Relaxed crystal structures

VW2MnB4 (Pmm2), relaxed in r2SCAN:
{"group": "Pmm2", "cell": {"a": 3.025, "b": 3.112, "c": 8.174}, "sites": [["V", "1a", 0, 0, 0], ["W", "1b", 0, 0.5, 0.4871], ["W", "1d", 0.5, 0.5, 0.7913], ["Mn", "1c", 0.5, 0, 0.2735], ["B", "1a", 0, 0, 0.7023], ["B", "1b", 0, 0.5, 0.2031], ["B", "1c", 0.5, 0, 0.5721], ["B", "1d", 0.5, 0.5, 0.0794]]}

VWMnB4 (Imm2), relaxed in r2SCAN:
{"group": "Imm2", "cell": {"a": 3.007, "b": 3.099, "c": 13.157}, "sites": [["W", "2a", 0, 0, 0], ["Mn", "2b", 0.5, 0, 0.1858], ["V", "2b", 0.5, 0, 0.8132], ["B", "2a", 0, 0, 0.431], ["B", "2a", 0, 0, 0.5709], ["B", "2b", 0.5, 0, 0.3572], ["B", "2b", 0.5, 0, 0.6433]]}

WFe2 (P63/mmc), relaxed in r2SCAN:
{"group": "P6_3/mmc", "cell": {"a": 4.785, "c": 7.806}, "sites": [["W", "4f", "1/3", "2/3", 0.06], ["Fe", "2a", 0, 0, 0], ["Fe", "6h", 0.8301, 0.6602, 0.25]]}

WMo2MnB4 (Amm2), relaxed in r2SCAN:
{"group": "Amm2", "cell": {"a": 6.083, "b": 3.145, "c": 8.334}, "sites": [["W", "2a", 0, 0, 0], ["Mo", "4c", 0.2541, 0, 0.2884], ["Mn", "2b", 0.5, 0, 0.0025], ["B", "2a", 0, 0, 0.7053], ["B", "2b", 0.5, 0, 0.6992], ["B", "4c", 0.2559, 0, 0.5791]]}

WMo2MnB4 (Imm2), relaxed in r2SCAN:
{"group": "Imm2", "cell": {"a": 3.098, "b": 3.092, "c": 16.591}, "sites": [["Mn", "2a", 0, 0, 0.178], ["W", "2b", 0, 0.5, 0.4236], ["Mo", "2b", 0, 0.5, 0.8174], ["Mo", "2a", 0, 0, 0.5717], ["B", "2a", 0, 0, 0.031], ["B", "2b", 0, 0.5, 0.2724], ["B", "2b", 0, 0.5, 0.9683], ["B", "2a", 0, 0, 0.7113]]}
